Relaxed structures: F-43m AlP(110) on P4mm PbTiO3(100)

3 cells of AlP(110) on 4 of PbTiO3(100), with [1-10] along [010]; the film is strained by +0.9% and +0.8% in the plane and −0.4% along its normal. The learned potential PET-MAD placed the film on the substrate, for up to three pairs of terminations. DFT then relaxed up to 6 Å on each side of the interface, with the rest of the substrate held and the rest of the film rigid, and the same atoms of each slab alone.

The strained slab of F-43m AlP(110) alone (30 Al and 30 P atoms), relaxed in r2SCAN+rVV10:
60
Lattice="3.8953 0 0 0 16.5318 0 0 0 30.72" pbc="T T F"
P 1.744 2.735 6.551
P 1.741 8.244 6.553
P 1.742 13.756 6.553
Al 3.692 3.833 7.152
Al 3.689 9.341 7.152
Al 3.69 14.854 7.153
P 3.692 0.116 8.646
Al 1.746 1.484 8.557
P 3.691 5.626 8.645
Al 1.744 6.992 8.559
P 3.692 11.136 8.644
Al 1.745 12.503 8.557
P 1.746 2.846 10.54
P 1.746 8.357 10.54
P 1.746 13.867 10.54
Al 3.695 4.225 10.578
Al 3.695 9.735 10.578
Al 3.695 15.246 10.578
P 3.694 0.113 12.479
Al 1.745 1.482 12.478
P 3.694 5.624 12.479
Al 1.745 6.993 12.478
P 3.694 11.134 12.479
Al 1.745 12.503 12.478
P 1.747 2.869 14.403
Al 3.693 4.237 14.402
P 1.747 8.379 14.403
Al 3.693 9.748 14.402
P 1.747 13.89 14.403
Al 3.693 15.258 14.402
P 3.694 0.113 16.327
Al 1.745 1.482 16.326
P 3.694 5.624 16.327
Al 1.745 6.993 16.326
P 3.694 11.134 16.327
Al 1.745 12.503 16.326
P 1.747 2.869 18.252
Al 3.693 4.237 18.251
P 1.747 8.379 18.252
Al 3.693 9.748 18.251
P 1.747 13.89 18.252
Al 3.693 15.258 18.251
Al 1.749 1.464 20.148
Al 1.749 6.974 20.148
Al 1.749 12.485 20.148
P 3.697 0.09 20.189
P 3.697 5.6 20.189
P 3.697 11.111 20.189
P 1.753 2.869 22.077
P 1.753 8.38 22.077
P 1.753 13.89 22.077
Al 3.701 4.231 22.166
Al 3.701 9.742 22.166
Al 3.701 15.253 22.166
Al 1.748 1.074 23.566
Al 1.748 6.584 23.566
Al 1.748 12.095 23.566
P 3.697 5.488 24.169
P 3.697 10.999 24.169
P 3.697 16.509 24.169

The interface (30 Al, 60 O, 30 P, 20 Pb and 20 Ti atoms), relaxed in r2SCAN+rVV10:
160
Lattice="3.8953 0 0 0 16.5318 0 0 0 50.4" pbc="T T F"
O 0.003 2.51 6.574
O 0.003 6.643 6.574
O 0.003 10.776 6.574
O 0.003 14.909 6.574
O 1.948 0.468 6.684
O 1.948 4.601 6.684
O 1.948 8.734 6.684
O 1.948 12.867 6.684
Ti 1.946 2.236 6.762
Ti 1.946 6.369 6.762
Ti 1.946 10.502 6.762
Ti 1.946 14.635 6.762
Pb 0 0.076 8.427
Pb 0 4.209 8.427
Pb 0 8.342 8.427
Pb 0 12.475 8.427
O 1.948 2.512 8.572
O 1.948 6.645 8.572
O 1.948 10.778 8.572
O 1.948 14.911 8.572
O 1.946 0.462 10.538
O 0.001 2.549 10.535
O 1.946 4.594 10.538
O 0.001 6.682 10.535
O 1.946 8.727 10.538
O 0.001 10.815 10.535
O 1.946 12.86 10.538
O 0.001 14.948 10.535
Ti 1.941 2.227 10.558
Ti 1.941 6.36 10.558
Ti 1.941 10.492 10.558
Ti 1.941 14.626 10.558
Pb 0 0.016 12.471
O 1.948 2.542 12.471
Pb 0 4.149 12.471
O 1.948 6.676 12.471
Pb 0 8.282 12.471
O 1.948 10.808 12.471
Pb 0 12.415 12.471
O 1.948 14.941 12.471
O 1.948 0.443 14.419
Ti 1.948 2.231 14.419
O 0 2.542 14.419
O 1.948 4.576 14.419
Ti 1.948 6.364 14.419
O 0 6.676 14.419
O 1.948 8.709 14.419
Ti 1.948 10.496 14.419
O 0 10.808 14.419
O 1.948 12.842 14.419
Ti 1.948 14.629 14.419
O 0 14.941 14.419
Pb 0 0.016 16.366
O 1.948 2.542 16.366
Pb 0 4.149 16.366
O 1.948 6.676 16.366
Pb 0 8.282 16.366
O 1.948 10.808 16.366
Pb 0 12.415 16.366
O 1.948 14.941 16.366
O 1.948 0.443 18.314
Ti 1.948 2.231 18.314
O 0 2.542 18.314
O 1.948 4.576 18.314
Ti 1.948 6.364 18.314
O 0 6.676 18.314
O 1.948 8.709 18.314
Ti 1.948 10.496 18.314
O 0 10.808 18.314
O 1.948 12.842 18.314
Ti 1.948 14.629 18.314
O 0 14.941 18.314
Pb 0.006 0.304 20.186
O 1.943 2.504 20.191
O 1.947 14.896 20.24
Pb 0.005 4.203 20.256
O 1.947 6.656 20.288
Pb 0 8.176 20.346
Pb 0 12.316 20.296
O 1.948 10.828 20.359
Ti 1.95 14.851 22.009
O 1.947 0.414 22.058
O 3.893 2.45 22.083
O 1.946 4.444 22.07
Ti 1.96 2.332 22.2
O 3.895 6.59 22.245
Ti 1.948 6.173 22.341
O 1.948 8.734 22.347
O 0.001 14.996 22.317
Ti 1.948 10.498 22.408
O 0 10.867 22.356
O 1.949 13.054 22.403
Pb 0.005 0.242 23.932
Pb 0.001 12.894 23.942
O 1.944 2.506 24.046
Pb 0 8.333 24.127
O 1.947 6.296 24.244
O 1.947 10.645 24.426
O 1.948 15.61 24.842
Pb 3.893 3.45 24.967
Al 1.947 6.063 26.041
Al 1.947 11.058 26.201
Al 1.948 16.389 26.44
P 0 1.258 26.637
P 3.894 7.106 26.606
P 3.894 12.292 26.603
P 1.947 4.245 28.03
P 1.946 9.718 28.26
Al 3.894 2.855 28.366
Al 3.894 13.745 28.413
P 1.946 15.096 28.387
Al 3.894 8.412 28.499
Al 1.946 0.058 30.244
Al 1.946 5.534 30.15
Al 1.946 11.065 30.224
P 3.894 1.446 30.265
P 3.894 6.896 30.29
P 3.894 12.404 30.326
Al 3.893 2.815 32.175
P 1.947 4.183 32.176
Al 3.893 8.325 32.175
P 1.947 9.694 32.176
Al 3.893 13.836 32.175
P 1.947 15.205 32.176
Al 1.946 0.059 34.099
P 3.894 1.428 34.1
Al 1.946 5.57 34.099
P 3.894 6.939 34.1
Al 1.946 11.081 34.099
P 3.894 12.449 34.1
Al 3.893 2.815 36.024
P 1.947 4.183 36.025
Al 3.893 8.325 36.024
P 1.947 9.694 36.025
Al 3.893 13.836 36.024
P 1.947 15.205 36.025
Al 1.946 0.059 37.948
P 3.894 1.428 37.949
Al 1.946 5.57 37.948
P 3.894 6.939 37.949
Al 1.946 11.081 37.948
P 3.894 12.449 37.949
Al 0.001 2.833 39.845
Al 0.001 8.344 39.845
Al 0.001 13.854 39.845
P 1.949 4.207 39.886
P 1.949 9.717 39.886
P 1.949 15.228 39.886
P 0.005 1.427 41.774
P 0.005 6.938 41.774
P 0.005 12.449 41.774
Al 1.954 0.065 41.863
Al 1.954 5.576 41.863
Al 1.954 11.086 41.863
Al 0.001 3.223 43.264
Al 0.001 8.734 43.264
Al 0.001 14.244 43.264
P 1.95 4.319 43.867
P 1.95 9.83 43.867
P 1.95 15.34 43.867
